Relaxed structures: Pm-3m Sc3InN(100) on Pnna GeAsSe(001)

5 cells of Sc3InN(100) on 2 of GeAsSe(001), with [02-1] along [100]; the film is strained by +2.3% and +2.3% in the plane and −1.3% along its normal. The learned potential PET-MAD placed the film on the substrate, for up to three pairs of terminations. DFT then relaxed up to 6 Å on each side of the interface, with the rest of the substrate held and the rest of the film rigid, and the same atoms of each slab alone.

The interface (32 As, 32 Ge, 15 In, 15 N, 45 Sc and 32 Se atoms), relaxed in r2SCAN+rVV10:
171
Lattice="10.1823 0 0 0 10.1889 0 0 0 48" pbc="T T F"
Se 4.739 1.583 6.587
Se 9.83 1.583 6.587
Se 2.9 8.609 6.584
Se 7.992 8.609 6.584
As 2.148 4.232 6.862
As 7.239 4.232 6.862
As 0.402 5.965 6.861
As 5.493 5.965 6.861
Ge 3.823 0 8.069
Ge 8.914 0 8.069
Ge 1.03 2.556 8.261
Ge 6.122 2.556 8.261
Ge 1.521 7.64 8.262
Ge 6.612 7.64 8.262
Ge 3.821 5.096 8.465
Ge 8.912 5.096 8.465
As 2.145 0.879 9.661
As 7.237 0.879 9.661
As 0.406 9.315 9.666
As 5.497 9.315 9.666
Se 4.718 3.491 9.94
Se 9.809 3.491 9.94
Se 2.925 6.698 9.94
Se 8.016 6.698 9.94
Se 2.181 3.502 12.563
Se 7.272 3.502 12.563
Se 0.365 6.687 12.563
Se 5.456 6.687 12.563
As 4.691 0.873 12.799
As 9.783 0.873 12.799
As 2.945 9.316 12.799
As 8.037 9.316 12.799
Ge 1.273 5.094 14.049
Ge 6.364 5.094 14.049
Ge 3.595 2.547 14.225
Ge 8.687 2.547 14.225
Ge 4.041 7.642 14.225
Ge 9.133 7.642 14.225
Ge 1.273 0 14.4
Ge 6.364 0 14.4
As 4.691 4.222 15.651
As 9.783 4.222 15.651
As 2.945 5.967 15.651
As 8.037 5.967 15.651
Se 2.181 1.592 15.886
Se 7.272 1.592 15.886
Se 0.365 8.597 15.886
Se 5.456 8.597 15.886
Se 4.726 1.592 18.485
Se 9.818 1.592 18.485
Se 2.91 8.597 18.485
Se 8.002 8.597 18.485
As 2.146 4.222 18.72
As 7.237 4.222 18.72
As 0.4 5.967 18.72
As 5.491 5.967 18.72
Ge 3.818 0 19.971
Ge 8.909 0 19.971
Ge 1.05 2.547 20.146
Ge 6.141 2.547 20.146
Ge 1.496 7.642 20.146
Ge 6.587 7.642 20.146
Ge 3.818 5.094 20.322
Ge 8.909 5.094 20.322
As 2.146 0.873 21.573
As 7.237 0.873 21.573
As 0.4 9.316 21.573
As 5.491 9.316 21.573
Se 4.726 3.502 21.808
Se 9.818 3.502 21.808
Se 2.91 6.687 21.808
Se 8.002 6.687 21.808
Se 0.248 6.695 24.087
Se 2.387 3.597 24.214
As 8.214 9.857 24.328
As 4.476 0.484 24.693
As 9.96 1.253 24.69
Se 7.259 4.316 24.729
As 2.577 9.085 24.965
Ge 1.531 5.333 25.557
Ge 8.574 6.565 25.629
Ge 3.033 2.054 25.958
Ge 8.853 3.006 26.044
Se 5.386 7.096 26.001
Ge 6.535 10.166 25.983
Ge 3.055 7.141 26.399
Ge 1.238 0.338 26.569
Ge 5.763 4.817 26.591
As 9.914 4.959 27.198
Se 7.337 1.763 27.459
As 3.96 3.601 27.578
Se 4.554 0.408 28.901
As 6.82 4.899 28.853
As 2.675 6.853 28.888
Se 8.757 8.72 28.898
Se 0.689 2.481 29.013
Sc 5.574 2.712 29.801
Sc 1.659 4.687 30.146
Sc 8.777 3.658 30.215
Sc 4.72 5.771 30.298
Sc 0.621 7.739 30.338
Sc 6.698 9.795 30.294
Sc 9.747 0.558 30.356
Sc 2.655 1.56 30.441
Sc 7.788 6.779 30.404
Sc 3.647 8.744 30.452
N 7.812 1.597 30.598
N 3.671 3.628 30.604
N 9.833 5.707 30.613
N 5.744 7.774 30.639
N 1.622 9.751 30.666
Sc 7.688 1.677 32.63
Sc 3.717 3.664 32.646
In 6.745 4.689 32.731
Sc 9.815 5.66 32.665
Sc 5.731 7.749 32.697
Sc 1.613 9.766 32.716
In 4.704 0.606 32.788
In 0.63 2.642 32.783
In 2.671 6.701 32.752
In 8.774 8.759 32.792
Sc 9.795 0.606 34.922
Sc 2.667 1.625 34.922
N 7.758 1.625 34.922
Sc 5.722 2.644 34.922
N 3.686 3.663 34.922
Sc 8.777 3.663 34.922
Sc 1.649 4.681 34.922
Sc 4.704 5.7 34.922
N 9.795 5.7 34.922
Sc 7.758 6.719 34.922
Sc 0.631 7.738 34.922
N 5.722 7.738 34.922
Sc 3.686 8.757 34.922
N 1.649 9.776 34.922
Sc 6.74 9.776 34.922
In 4.707 0.607 37.069
Sc 7.76 1.623 37.107
In 0.634 2.645 37.069
Sc 3.687 3.661 37.107
In 6.743 4.683 37.069
Sc 9.796 5.699 37.107
In 2.67 6.72 37.069
Sc 5.723 7.737 37.107
In 8.78 8.758 37.069
Sc 1.65 9.774 37.107
Sc 9.795 0.608 39.294
Sc 2.67 1.626 39.292
N 7.757 1.629 39.291
Sc 5.722 2.646 39.294
N 3.684 3.667 39.291
Sc 8.78 3.664 39.292
Sc 1.65 4.684 39.294
Sc 4.707 5.702 39.292
N 9.794 5.704 39.291
Sc 7.759 6.721 39.294
Sc 0.634 7.739 39.292
N 5.721 7.742 39.291
Sc 3.686 8.759 39.294
N 1.648 9.78 39.291
Sc 6.743 9.777 39.292
In 4.705 0.607 41.325
In 0.632 2.645 41.325
In 6.741 4.683 41.325
In 2.668 6.721 41.325
In 8.778 8.758 41.325
Sc 7.758 1.625 41.423
Sc 3.685 3.663 41.423
Sc 9.795 5.7 41.423
Sc 5.722 7.738 41.423
Sc 1.649 9.776 41.423

The strained slab of Pm-3m Sc3InN(100) alone (15 In, 15 N and 45 Sc atoms), relaxed in r2SCAN+rVV10:
75
Lattice="10.1823 0 0 0 10.1889 0 0 0 24" pbc="T T F"
Sc 10.094 0.609 6.543
Sc 2.971 1.631 6.546
Sc 6.021 2.648 6.544
Sc 9.082 3.667 6.546
Sc 1.945 4.685 6.546
Sc 5.005 5.705 6.546
Sc 8.056 6.721 6.544
Sc 0.934 7.744 6.547
Sc 3.985 8.761 6.545
Sc 7.043 9.78 6.545
N 8.06 1.625 6.616
N 3.989 3.661 6.615
N 10.097 5.699 6.616
N 6.024 7.737 6.615
N 1.951 9.776 6.616
In 5.011 0.614 8.741
In 0.938 2.653 8.74
In 7.046 4.691 8.741
In 2.975 6.727 8.741
In 9.084 8.766 8.74
Sc 8.064 1.636 8.774
Sc 3.991 3.672 8.775
Sc 10.099 5.712 8.776
Sc 6.027 7.749 8.775
Sc 1.955 9.787 8.774
Sc 10.1 0.616 10.956
Sc 2.972 1.635 10.956
N 8.063 1.635 10.956
Sc 6.027 2.654 10.956
N 3.991 3.673 10.956
Sc 9.082 3.673 10.956
Sc 1.954 4.692 10.956
Sc 5.009 5.71 10.956
N 10.1 5.71 10.956
Sc 8.063 6.729 10.956
Sc 0.936 7.748 10.956
N 6.027 7.748 10.956
Sc 3.991 8.767 10.956
N 1.954 9.786 10.956
Sc 7.045 9.786 10.956
In 5.012 0.617 13.103
Sc 8.065 1.634 13.142
In 0.939 2.655 13.103
Sc 3.992 3.671 13.142
In 7.048 4.693 13.103
Sc 10.101 5.709 13.142
In 2.975 6.73 13.103
Sc 6.028 7.747 13.142
In 9.085 8.768 13.103
Sc 1.955 9.784 13.142
Sc 10.1 0.618 15.328
Sc 2.975 1.636 15.326
N 8.062 1.639 15.325
Sc 6.027 2.656 15.328
N 3.99 3.677 15.325
Sc 9.085 3.674 15.326
Sc 1.955 4.694 15.328
Sc 5.012 5.712 15.326
N 10.099 5.715 15.325
Sc 8.064 6.732 15.328
Sc 0.939 7.749 15.326
N 6.026 7.752 15.325
Sc 3.991 8.769 15.328
N 1.953 9.79 15.325
Sc 7.048 9.787 15.326
In 5.01 0.618 17.359
In 0.937 2.655 17.359
In 7.046 4.693 17.359
In 2.973 6.731 17.359
In 9.083 8.769 17.359
Sc 8.063 1.635 17.457
Sc 3.99 3.673 17.457
Sc 10.1 5.71 17.457
Sc 6.027 7.748 17.457
Sc 1.954 9.786 17.457

The interface (32 As, 32 Ge, 15 In, 15 N, 45 Sc and 32 Se atoms), relaxed in r2SCAN+rVV10:
171
Lattice="10.1823 0 0 0 10.1889 0 0 0 48" pbc="T T F"
Se 4.739 1.583 6.773
Se 9.83 1.583 6.773
Se 2.9 8.609 6.771
Se 7.992 8.609 6.771
As 2.148 4.232 7.049
As 7.239 4.232 7.049
As 0.402 5.965 7.047
As 5.493 5.965 7.047
Ge 3.823 0 8.255
Ge 8.914 0 8.255
Ge 1.03 2.556 8.447
Ge 6.122 2.556 8.447
Ge 1.521 7.64 8.449
Ge 6.612 7.64 8.449
Ge 3.821 5.096 8.651
Ge 8.912 5.096 8.651
As 2.145 0.879 9.847
As 7.237 0.879 9.847
As 0.406 9.315 9.853
As 5.497 9.315 9.853
Se 4.718 3.491 10.127
Se 9.809 3.491 10.127
Se 2.925 6.698 10.126
Se 8.016 6.698 10.126
Se 2.181 3.502 12.75
Se 7.272 3.502 12.75
Se 0.365 6.687 12.75
Se 5.456 6.687 12.75
As 4.691 0.873 12.985
As 9.783 0.873 12.985
As 2.945 9.316 12.985
As 8.037 9.316 12.985
Ge 1.273 5.094 14.236
Ge 6.364 5.094 14.236
Ge 3.595 2.547 14.411
Ge 8.687 2.547 14.411
Ge 4.041 7.642 14.411
Ge 9.133 7.642 14.411
Ge 1.273 0 14.587
Ge 6.364 0 14.587
As 4.691 4.222 15.838
As 9.783 4.222 15.838
As 2.945 5.967 15.838
As 8.037 5.967 15.838
Se 2.181 1.592 16.072
Se 7.272 1.592 16.072
Se 0.365 8.597 16.072
Se 5.456 8.597 16.072
Se 4.726 1.592 18.671
Se 9.818 1.592 18.671
Se 2.91 8.597 18.671
Se 8.002 8.597 18.671
As 2.146 4.222 18.906
As 7.237 4.222 18.906
As 0.4 5.967 18.906
As 5.491 5.967 18.906
Ge 3.818 0 20.157
Ge 8.909 0 20.157
Ge 1.05 2.547 20.333
Ge 6.141 2.547 20.333
Ge 1.496 7.642 20.333
Ge 6.587 7.642 20.333
Ge 3.818 5.094 20.508
Ge 8.909 5.094 20.508
As 2.146 0.873 21.759
As 7.237 0.873 21.759
As 0.4 9.316 21.759
As 5.491 9.316 21.759
Se 4.726 3.502 21.994
Se 9.818 3.502 21.994
Se 2.91 6.687 21.994
Se 8.002 6.687 21.994
Se 7.22 3.585 24.478
Se 0.27 6.452 24.634
Se 5.232 6.747 24.597
As 4.832 0.881 24.707
Se 2.087 3.417 24.707
As 3.002 9.361 24.684
As 8.102 9.412 24.739
As 9.826 0.953 24.78
Ge 6.31 5.19 25.952
Ge 9.117 7.69 26.138
Ge 3.725 2.493 26.161
Ge 8.653 2.654 26.151
Ge 1.382 0.039 26.284
Ge 1.233 5.013 26.255
Ge 6.298 9.874 26.421
Ge 4.219 7.987 26.452
As 4.723 4.229 27.624
As 7.846 6.152 27.614
Se 0.616 8.44 27.737
Se 7.204 1.641 27.783
As 2.934 5.874 27.755
As 9.511 4.359 27.868
Se 2.366 1.531 27.967
Se 5.187 8.949 29.26
Sc 8.282 2.853 30.188
Sc 4.02 0.897 30.276
Sc 2.066 4.918 30.282
Sc 6.371 6.833 30.275
Sc 0.087 8.988 30.333
In 5.186 3.882 30.429
In 9.332 5.953 30.542
In 2.993 7.892 30.54
In 1.052 1.879 30.581
In 7.367 10.049 30.55
Sc 5.185 8.971 32.407
N 4.163 0.835 32.467
Sc 9.247 0.839 32.516
Sc 6.196 1.864 32.474
Sc 3.144 2.89 32.48
N 8.24 2.868 32.472
Sc 0.089 3.894 32.534
N 2.139 4.912 32.505
Sc 7.24 4.877 32.463
Sc 4.182 5.907 32.49
Sc 1.12 6.944 32.54
N 6.216 6.927 32.46
Sc 8.255 7.939 32.531
N 0.091 8.985 32.516
Sc 2.115 10.024 32.526
Sc 4.183 0.826 34.677
In 1.111 1.856 34.713
Sc 8.223 2.864 34.683
In 5.189 3.887 34.693
Sc 2.147 4.911 34.693
In 9.256 5.921 34.716
Sc 6.196 6.941 34.676
In 3.167 7.97 34.704
Sc 0.091 8.987 34.699
In 7.206 9.993 34.7
N 4.168 0.831 36.887
Sc 9.259 0.831 36.887
Sc 6.205 1.85 36.887
Sc 3.15 2.869 36.887
N 8.241 2.869 36.887
Sc 0.095 3.887 36.887
N 2.132 4.906 36.887
Sc 7.223 4.906 36.887
Sc 4.168 5.925 36.887
Sc 1.113 6.944 36.887
N 6.205 6.944 36.887
Sc 8.241 7.963 36.887
N 0.095 8.982 36.887
Sc 5.186 8.982 36.887
Sc 2.132 10.001 36.887
Sc 4.169 0.832 39.069
In 1.119 1.849 39.1
Sc 8.242 2.87 39.069
In 5.192 3.886 39.1
Sc 2.132 4.907 39.069
In 9.264 5.924 39.1
Sc 6.205 6.945 39.069
In 3.155 7.962 39.1
Sc 0.096 8.983 39.069
In 7.228 10 39.1
N 4.169 0.826 41.23
N 8.242 2.863 41.23
N 2.133 4.901 41.23
N 6.206 6.939 41.23
N 0.096 8.977 41.23
Sc 9.256 0.827 41.297
Sc 6.202 1.844 41.297
Sc 3.147 2.865 41.297
Sc 0.093 3.881 41.297
Sc 7.22 4.902 41.297
Sc 4.165 5.919 41.297
Sc 1.11 6.94 41.297
Sc 8.238 7.957 41.297
Sc 5.183 8.978 41.297
Sc 2.129 9.995 41.297

The strained slab of Pm-3m Sc3InN(100) alone (15 In, 15 N and 45 Sc atoms), relaxed in r2SCAN+rVV10:
75
Lattice="10.1823 0 0 0 10.1889 0 0 0 24" pbc="T T F"
Sc 4.144 0.854 6.491
Sc 8.217 2.892 6.491
Sc 2.108 4.93 6.491
Sc 6.181 6.967 6.491
Sc 0.071 9.005 6.491
In 1.09 1.873 6.603
In 5.162 3.91 6.603
In 9.235 5.948 6.603
In 3.126 7.986 6.603
In 7.199 10.024 6.603
N 4.144 0.854 8.642
Sc 9.235 0.854 8.63
Sc 6.181 1.873 8.629
Sc 3.126 2.892 8.63
N 8.217 2.892 8.642
Sc 0.071 3.911 8.629
N 2.108 4.93 8.642
Sc 7.199 4.93 8.63
Sc 4.144 5.949 8.629
Sc 1.089 6.968 8.63
N 6.181 6.968 8.642
Sc 8.217 7.986 8.629
N 0.071 9.005 8.642
Sc 5.162 9.005 8.63
Sc 2.108 10.024 8.629
Sc 4.144 0.855 10.841
Sc 8.217 2.893 10.841
Sc 2.107 4.93 10.841
Sc 6.18 6.968 10.841
Sc 0.071 9.006 10.841
In 1.089 1.873 10.863
In 5.162 3.911 10.863
In 9.235 5.949 10.863
In 3.126 7.986 10.863
In 7.199 10.024 10.863
N 4.144 0.855 13.046
Sc 9.235 0.855 13.046
Sc 6.18 1.874 13.046
Sc 3.126 2.893 13.046
N 8.217 2.893 13.046
Sc 0.071 3.912 13.046
N 2.107 4.93 13.046
Sc 7.198 4.93 13.046
Sc 4.144 5.949 13.046
Sc 1.089 6.968 13.046
N 6.18 6.968 13.046
Sc 8.217 7.987 13.046
N 0.071 9.006 13.046
Sc 5.162 9.006 13.046
Sc 2.107 10.025 13.046
Sc 4.144 0.856 15.228
Sc 8.217 2.894 15.228
Sc 2.108 4.931 15.228
Sc 6.181 6.969 15.228
Sc 0.072 9.007 15.228
In 1.094 1.873 15.259
In 5.167 3.91 15.259
In 9.24 5.948 15.259
In 3.131 7.986 15.259
In 7.204 10.024 15.259
N 4.145 0.85 17.389
N 8.218 2.888 17.389
N 2.108 4.925 17.389
N 6.181 6.963 17.389
N 0.072 9.001 17.389
Sc 9.232 0.851 17.456
Sc 6.178 1.868 17.456
Sc 3.122 2.889 17.456
Sc 0.068 3.905 17.456
Sc 7.195 4.927 17.456
Sc 4.141 5.943 17.456
Sc 1.086 6.964 17.456
Sc 8.214 7.981 17.456
Sc 5.159 9.002 17.456
Sc 2.105 10.019 17.456
